Relaxed surfaces of MnBeB3 (P2/m)

Miller indices refer to the conventional cell with roughly a = 4.8 Å, b = 2.8 Å, c = 5.6 Å, beta = 89.0°. A slab's termination, or an adsorbate's site, needn't be the most stable one. Unless it was free, the lattice is the bulk crystal's, which may come from another functional.

A (101) slab (18 B, 6 Be and 6 Mn atoms, net moment 0.9 μB), relaxed in r2SCAN with the first 10 atoms held:
30
Lattice="2.825 0 0 0 7.1082 0 0 0 24.3597" pbc="T T F"
B 1.413 4.663 10.929
Be 0 0.918 10.971
Be 0 3.284 11.199
B 1.413 6.646 11.242
B 0 2.035 12.528
B 1.413 5.544 12.541
Mn 0 0 12.979
Mn 1.413 3.554 12.979
B 1.413 1.565 13.418
B 0 5.073 13.431
Be 0 4.951 7.082
Be 0 0.442 7.265
B 1.413 1.87 7.327
B 1.413 3.645 7.494
B 0 6.208 8.622
B 1.413 2.684 8.844
Mn 1.413 0.641 9.129
Mn 0 4.216 9.241
B 1.413 5.765 9.601
B 0 2.16 9.653
B 1.413 0.445 14.712
Be 0 3.837 14.782
B 1.413 2.427 15.005
Be 0 6.178 14.998
B 1.413 1.373 16.393
Mn 0 2.837 16.639
B 0 4.987 16.551
Mn 1.413 6.488 16.65
B 1.413 4.301 16.846
B 0 0.787 17.023
